Relaxed surfaces of MoBe12 (I4/mmm)

Miller indices refer to the conventional cell with roughly a = 7.2 Å, c = 4.2 Å. A slab's termination, or an adsorbate's site, needn't be the most stable one. Unless it was free, the lattice is the bulk crystal's, which may come from another functional.

A (101) slab with CO added as an adsorbate (Be24CMo2O), relaxed in RPBE with the first 14 atoms held:
28
Lattice="5.5593 0 0 0.8067 5.5005 0 0 0 21.6737" pbc="T T F"
Be 3.166 2.735 6.275
Be 5.292 1.895 6.625
Be 2.643 4.961 6.625
Be 3.709 0.586 6.659
Be 1.118 3.585 6.659
Be 4.608 3.982 7.244
Be 1.782 1.54 7.324
Mo 0 0 8.417
Be 2.78 0 8.417
Be 3.893 1.928 8.417
Be 0.403 2.75 8.417
Be 2.473 3.572 8.417
Be 4.556 3.937 9.474
Be 1.666 1.439 9.7
Be 3.782 0.449 10.262
Be 5.157 2.068 10.294
Be 0.993 3.677 10.262
Be 2.794 4.802 10.294
Be 3.069 2.651 10.74
Be 0.218 0.189 11.052
Be 2.379 0.618 12.008
Be 0.957 2.264 12.008
Mo 4.638 4.007 12.055
Be 4.443 1.315 12.196
Be 1.945 4.205 12.195
Be 2.955 2.553 12.95
C 4.658 4.021 14.085
O 4.672 4.033 15.251

A (101) slab with CO added as an adsorbate (Be24CMo2O), relaxed in RPBE with the first 14 atoms held:
28
Lattice="5.5593 0 0 0.8067 5.5005 0 0 0 21.6737" pbc="T T F"
Be 3.166 2.735 6.275
Be 5.292 1.895 6.625
Be 2.643 4.961 6.625
Be 3.709 0.586 6.659
Be 1.118 3.585 6.659
Be 4.608 3.982 7.244
Be 1.782 1.54 7.324
Mo 0 0 8.417
Be 2.78 0 8.417
Be 3.893 1.928 8.417
Be 0.403 2.75 8.417
Be 2.473 3.572 8.417
Be 4.556 3.937 9.474
Be 1.666 1.439 9.7
Be 3.802 0.436 10.254
Be 5.149 2.076 10.278
Be 0.983 3.699 10.254
Be 2.801 4.793 10.278
Be 3.057 2.642 10.814
Be 0.247 0.214 11.065
Be 2.376 0.625 11.921
Be 0.963 2.26 11.921
Mo 4.647 4.015 12.042
Be 4.423 1.356 12.167
Be 1.983 4.179 12.167
Be 2.841 2.454 13.074
C 3.859 3.334 14.014
O 4.723 4.08 14.413
